Relaxed structures: K5AgS3

Biaxial strain was applied to K5AgS3 in the (0001) plane. Positive strain is tensile. Indices refer to the conventional cell of the ordered crystal (P-62m). The atoms and the rest of the lattice relaxed, so that the only stress is the imposed one.

K5AgS3 (P-62m), +0.5% biaxial strain in the (0001) plane, relaxed in PBE (GPAW):
{"group": "P-62m", "cell": {"a": 8.62, "c": 4.735}, "sites": [["Ag", "1a", 0, 0, 0], ["K", "2c", "1/3", "2/3", 0], ["K", "3g", 0, 0.7324, 0.5], ["S", "3f", 0, 0.2937, 0]]}

K5AgS3 (P-62m), +1% biaxial strain in the (0001) plane, relaxed in PBE (GPAW):
{"group": "P-62m", "cell": {"a": 8.663, "c": 4.735}, "sites": [["Ag", "1a", 0, 0, 0], ["K", "2c", "1/3", "2/3", 0], ["K", "3g", 0, 0.7338, 0.5], ["S", "3f", 0, 0.2929, 0]]}

K5AgS3 (P-62m), +1.5% biaxial strain in the (0001) plane, relaxed in PBE (GPAW):
{"group": "P-62m", "cell": {"a": 8.706, "c": 4.735}, "sites": [["Ag", "1a", 0, 0, 0], ["K", "2c", "1/3", "2/3", 0], ["K", "3g", 0, 0.7353, 0.5], ["S", "3f", 0, 0.2921, 0]]}

K5AgS3 (P-62m), +1.5% biaxial strain in the (0001) plane, other dimensions held, relaxed in PBE (GPAW):
{"group": "P-62m", "cell": {"a": 8.706, "c": 4.736}, "sites": [["Ag", "1a", 0, 0, 0], ["K", "2c", "1/3", "2/3", 0], ["K", "3g", 0, 0.7353, 0.5], ["S", "3f", 0, 0.2921, 0]]}
